Relaxed structures from a DFT study of NO adsorbed on Ni-terminated δ-Ni2Si(100) (axes b < a < c)

They can include metastable forms and reference structures, such as a clean host or a free molecule. Learned potentials proposed many of the starting structures, and made any amorphous part.

A slab (NNi48OSi24), relaxed in rev-vdW-DF2 with the first 32 atoms held:
74
Lattice="10.2355 0 0 -0.551 10.2207 0 0 0 22.5" pbc="T T F"
Ni 0.311 1.679 6
Ni 7.85 4.234 6
Ni 5.154 6.789 6
Ni 2.457 9.344 6
Ni 4.737 0.949 6.646
Ni 2.041 3.504 6.646
Ni 9.58 6.059 6.646
Ni 6.883 8.614 6.646
Si 9.008 0.055 6.872
Si 6.311 2.61 6.872
Si 3.615 5.165 6.872
Si 0.918 7.72 6.872
Si 2.542 1.332 7.232
Si -0.155 3.887 7.232
Si 7.384 6.443 7.232
Si 4.687 8.998 7.232
Ni 8.507 2.226 7.459
Ni 5.81 4.782 7.459
Ni 3.114 7.337 7.459
Ni 0.417 9.892 7.459
Ni 6.777 0.401 8.104
Ni 4.081 2.956 8.104
Ni 1.384 5.511 8.104
Ni 8.923 8.067 8.104
Ni 0.762 2.154 8.508
Ni 8.3 4.709 8.508
Ni 5.604 7.264 8.508
Ni 2.907 9.819 8.508
Ni 9.268 0.329 9.154
Ni 6.571 2.884 9.154
Ni 3.874 5.439 9.154
Ni 1.178 7.994 9.154
Si 5.002 1.219 9.328
Si 2.296 3.783 9.327
Si 9.835 6.334 9.343
Si 7.144 8.884 9.344
Si 8.741 2.467 9.781
Si 6.033 5.017 9.789
Si 3.341 7.583 9.781
Si 0.641 10.128 9.789
Ni 2.779 1.582 9.89
Ni 0.082 4.136 9.932
Ni 7.615 6.687 9.929
Ni 4.923 9.247 9.932
Ni 7.216 0.833 10.531
Ni 1.791 5.973 10.531
Ni 9.343 8.51 10.542
Ni 4.49 3.388 10.601
Ni 0.359 1.721 11.044
Ni 7.885 4.263 11.048
Ni 5.181 6.826 11.048
Ni 2.496 9.395 11.044
Ni 4.708 0.953 11.56
Ni 2.046 3.475 11.56
Ni 9.553 6.032 11.575
Ni 6.858 8.587 11.575
Si 6.278 2.544 12.132
Si 3.55 5.129 12.131
Si 2.515 1.305 12.193
Ni 8.505 2.187 12.221
Ni 5.784 4.754 12.223
Ni 3.075 7.333 12.221
Ni 0.387 9.861 12.229
Si -0.157 3.869 12.256
Si 7.363 6.42 12.257
Si 0.834 7.647 12.282
Si 4.669 8.995 12.256
Si 8.388 10.187 12.282
Ni 6.74 0.373 12.88
Ni 1.358 5.473 12.879
Ni 8.876 8.017 12.907
Ni 4.036 2.911 13.062
N 4.051 2.932 14.73
O 4.003 2.893 15.89

A slab (NNi48OSi24), relaxed in rev-vdW-DF2 with the first 32 atoms held:
74
Lattice="10.2355 0 0 -0.551 10.2207 0 0 0 22.5" pbc="T T F"
Ni 0.311 1.679 6
Ni 7.85 4.234 6
Ni 5.154 6.789 6
Ni 2.457 9.344 6
Ni 4.737 0.949 6.646
Ni 2.041 3.504 6.646
Ni 9.58 6.059 6.646
Ni 6.883 8.614 6.646
Si 9.008 0.055 6.872
Si 6.311 2.61 6.872
Si 3.615 5.165 6.872
Si 0.918 7.72 6.872
Si 2.542 1.332 7.232
Si -0.155 3.887 7.232
Si 7.384 6.443 7.232
Si 4.687 8.998 7.232
Ni 8.507 2.226 7.459
Ni 5.81 4.782 7.459
Ni 3.114 7.337 7.459
Ni 0.417 9.892 7.459
Ni 6.777 0.401 8.104
Ni 4.081 2.956 8.104
Ni 1.384 5.511 8.104
Ni 8.923 8.067 8.104
Ni 0.762 2.154 8.508
Ni 8.3 4.709 8.508
Ni 5.604 7.264 8.508
Ni 2.907 9.819 8.508
Ni 9.268 0.329 9.154
Ni 6.571 2.884 9.154
Ni 3.874 5.439 9.154
Ni 1.178 7.994 9.154
Si 4.993 1.228 9.328
Si 2.296 3.779 9.344
Si 9.841 6.329 9.344
Si 7.148 8.885 9.328
Si 8.73 2.462 9.789
Si 6.038 5.028 9.781
Si 3.337 7.573 9.789
Si 0.65 10.132 9.781
Ni 2.778 1.581 9.932
Ni 0.077 4.132 9.929
Ni 7.62 6.692 9.932
Ni 4.924 9.248 9.89
Ni 4.488 3.418 10.531
Ni 1.804 5.955 10.542
Ni 9.362 8.498 10.531
Ni 7.187 0.833 10.602
Ni 0.347 1.709 11.048
Ni 7.878 4.271 11.048
Ni 5.193 6.84 11.044
Ni 2.505 9.386 11.044
Ni 4.743 0.92 11.56
Ni 2.015 3.478 11.576
Ni 9.555 6.032 11.576
Ni 6.854 8.618 11.56
Si 6.248 2.573 12.134
Si 8.424 10.21 12.134
Ni 8.481 2.2 12.225
Ni 5.772 4.778 12.222
Ni 3.084 7.305 12.229
Si 4.661 8.97 12.192
Ni 0.415 9.854 12.222
Si 2.54 1.314 12.256
Si -0.175 3.866 12.257
Si 3.531 5.092 12.284
Si 7.366 6.44 12.256
Si 0.849 7.633 12.283
Ni 4.055 2.918 12.88
Ni 1.337 5.462 12.908
Ni 8.886 8.039 12.88
Ni 6.733 0.355 13.063
N 6.742 0.366 14.731
O 6.692 0.313 15.89

A slab (NNi48OSi24), relaxed in rev-vdW-DF2 with the first 32 atoms held:
74
Lattice="10.2355 0 0 -0.551 10.2207 0 0 0 22.5" pbc="T T F"
Ni 0.311 1.679 6
Ni 7.85 4.234 6
Ni 5.154 6.789 6
Ni 2.457 9.344 6
Ni 4.737 0.949 6.646
Ni 2.041 3.504 6.646
Ni 9.58 6.059 6.646
Ni 6.883 8.614 6.646
Si 9.008 0.055 6.872
Si 6.311 2.61 6.872
Si 3.615 5.165 6.872
Si 0.918 7.72 6.872
Si 2.542 1.332 7.232
Si -0.155 3.887 7.232
Si 7.384 6.443 7.232
Si 4.687 8.998 7.232
Ni 8.507 2.226 7.459
Ni 5.81 4.782 7.459
Ni 3.114 7.337 7.459
Ni 0.417 9.892 7.459
Ni 6.777 0.401 8.104
Ni 4.081 2.956 8.104
Ni 1.384 5.511 8.104
Ni 8.923 8.067 8.104
Ni 0.762 2.154 8.508
Ni 8.3 4.709 8.508
Ni 5.604 7.264 8.508
Ni 2.907 9.819 8.508
Ni 9.268 0.329 9.154
Ni 6.571 2.884 9.154
Ni 3.874 5.439 9.154
Ni 1.178 7.994 9.154
Si 4.991 1.215 9.26
Si 9.839 6.334 9.348
Si 2.293 3.786 9.355
Si 7.149 8.879 9.35
Si 8.745 2.464 9.775
Si 6.037 5.028 9.779
Si 3.338 7.578 9.791
Si 0.642 10.128 9.793
Ni 2.776 1.584 9.886
Ni 0.082 4.138 9.937
Ni 7.621 6.69 9.932
Ni 4.924 9.245 9.903
Ni 1.799 5.961 10.54
Ni 9.342 8.507 10.545
Ni 7.226 0.795 10.568
Ni 4.457 3.424 10.574
Ni 0.372 1.736 11.031
Ni 7.899 4.283 11.041
Ni 5.193 6.831 11.042
Ni 2.491 9.389 11.073
Ni 4.724 0.946 11.469
Ni 2.064 3.472 11.607
Ni 9.566 6.043 11.581
Ni 6.852 8.608 11.595
Si 6.329 2.602 11.881
Si 2.518 1.297 12.187
Ni 8.526 2.196 12.214
Ni 5.78 4.767 12.231
Ni 3.087 7.31 12.224
Si 4.668 8.981 12.209
Ni 0.368 9.872 12.228
Si -0.143 3.881 12.265
Si 3.548 5.098 12.252
Si 7.369 6.431 12.258
Si 0.85 7.659 12.283
Si 8.365 10.191 12.326
Ni 1.356 5.484 12.908
Ni 8.884 8.023 12.914
Ni 6.689 0.434 12.952
Ni 4.163 2.798 13.009
N 4.903 2.045 14.372
O 5.762 1.215 14.563

A slab (NNi48OSi24), relaxed in rev-vdW-DF2 with the first 32 atoms held:
74
Lattice="10.2355 0 0 -0.551 10.2207 0 0 0 22.5" pbc="T T F"
Ni 0.311 1.679 6
Ni 7.85 4.234 6
Ni 5.154 6.789 6
Ni 2.457 9.344 6
Ni 4.737 0.949 6.646
Ni 2.041 3.504 6.646
Ni 9.58 6.059 6.646
Ni 6.883 8.614 6.646
Si 9.008 0.055 6.872
Si 6.311 2.61 6.872
Si 3.615 5.165 6.872
Si 0.918 7.72 6.872
Si 2.542 1.332 7.232
Si -0.155 3.887 7.232
Si 7.384 6.443 7.232
Si 4.687 8.998 7.232
Ni 8.507 2.226 7.459
Ni 5.81 4.782 7.459
Ni 3.114 7.337 7.459
Ni 0.417 9.892 7.459
Ni 6.777 0.401 8.104
Ni 4.081 2.956 8.104
Ni 1.384 5.511 8.104
Ni 8.923 8.067 8.104
Ni 0.762 2.154 8.508
Ni 8.3 4.709 8.508
Ni 5.604 7.264 8.508
Ni 2.907 9.819 8.508
Ni 9.268 0.329 9.154
Ni 6.571 2.884 9.154
Ni 3.874 5.439 9.154
Ni 1.178 7.994 9.154
Si 4.988 1.221 9.338
Si 7.141 8.88 9.339
Si 2.286 3.784 9.359
Si 9.846 6.319 9.358
Si 8.757 2.49 9.708
Si 6.046 5.032 9.787
Si 3.347 7.583 9.785
Si 0.655 10.14 9.787
Ni 2.77 1.583 9.946
Ni 7.622 6.684 9.946
Ni 4.936 9.26 9.932
Ni 0.075 4.13 9.973
Ni 4.454 3.435 10.515
Ni 1.808 5.959 10.545
Ni 9.382 8.465 10.515
Ni 7.252 0.903 10.571
Ni 5.202 6.87 11.033
Ni 2.535 9.397 11.033
Ni 0.229 1.712 11.096
Ni 7.888 4.152 11.097
Ni 4.759 0.911 11.58
Ni 1.991 3.452 11.595
Ni 9.53 6.006 11.595
Ni 6.843 8.634 11.581
Si 6.23 2.617 11.974
Si 8.469 10.194 11.97
Ni 5.757 4.806 12.195
Ni 3.09 7.311 12.216
Ni 0.444 9.84 12.195
Si 2.543 1.308 12.279
Si -0.202 3.837 12.32
Si 3.513 5.084 12.279
Si 7.359 6.442 12.279
Si 0.843 7.614 12.278
Si 4.68 8.991 12.301
Ni 8.439 2.153 12.617
Ni 4.072 2.914 12.863
Ni 1.33 5.454 12.907
Ni 8.882 8.056 12.863
Ni 6.788 0.412 12.991
N 7.736 1.39 14.189
O 7.943 1.566 15.344

A slab (NNi48OSi24), relaxed in rev-vdW-DF2 with the first 32 atoms held:
74
Lattice="10.2355 0 0 -0.551 10.2207 0 0 0 22.5" pbc="T T F"
Ni 0.311 1.679 6
Ni 7.85 4.234 6
Ni 5.154 6.789 6
Ni 2.457 9.344 6
Ni 4.737 0.949 6.646
Ni 2.041 3.504 6.646
Ni 9.58 6.059 6.646
Ni 6.883 8.614 6.646
Si 9.008 0.055 6.872
Si 6.311 2.61 6.872
Si 3.615 5.165 6.872
Si 0.918 7.72 6.872
Si 2.542 1.332 7.232
Si -0.155 3.887 7.232
Si 7.384 6.443 7.232
Si 4.687 8.998 7.232
Ni 8.507 2.226 7.459
Ni 5.81 4.782 7.459
Ni 3.114 7.337 7.459
Ni 0.417 9.892 7.459
Ni 6.777 0.401 8.104
Ni 4.081 2.956 8.104
Ni 1.384 5.511 8.104
Ni 8.923 8.067 8.104
Ni 0.762 2.154 8.508
Ni 8.3 4.709 8.508
Ni 5.604 7.264 8.508
Ni 2.907 9.819 8.508
Ni 9.268 0.329 9.154
Ni 6.571 2.884 9.154
Ni 3.874 5.439 9.154
Ni 1.178 7.994 9.154
Si 4.988 1.22 9.338
Si 7.141 8.88 9.339
Si 2.286 3.784 9.358
Si 9.846 6.319 9.358
Si 8.757 2.49 9.708
Si 6.046 5.032 9.787
Si 3.347 7.582 9.785
Si 0.655 10.141 9.787
Ni 2.77 1.583 9.945
Ni 7.622 6.684 9.945
Ni 4.936 9.26 9.931
Ni 0.075 4.13 9.973
Ni 4.454 3.436 10.515
Ni 1.808 5.959 10.545
Ni 9.381 8.466 10.515
Ni 7.253 0.902 10.571
Ni 5.202 6.869 11.033
Ni 2.535 9.397 11.033
Ni 0.229 1.712 11.097
Ni 7.888 4.153 11.096
Ni 4.759 0.911 11.58
Ni 1.991 3.452 11.595
Ni 9.531 6.007 11.595
Ni 6.844 8.634 11.581
Si 6.23 2.617 11.971
Si 8.469 10.195 11.973
Ni 5.757 4.806 12.195
Ni 3.09 7.312 12.216
Ni 0.444 9.84 12.194
Si 2.543 1.308 12.279
Si -0.203 3.837 12.32
Si 3.513 5.084 12.279
Si 7.36 6.442 12.279
Si 0.843 7.614 12.278
Si 4.681 8.991 12.301
Ni 8.438 2.154 12.617
Ni 4.073 2.914 12.863
Ni 1.33 5.454 12.907
Ni 8.882 8.056 12.863
Ni 6.787 0.413 12.99
N 7.722 1.402 14.189
O 7.905 1.601 15.344
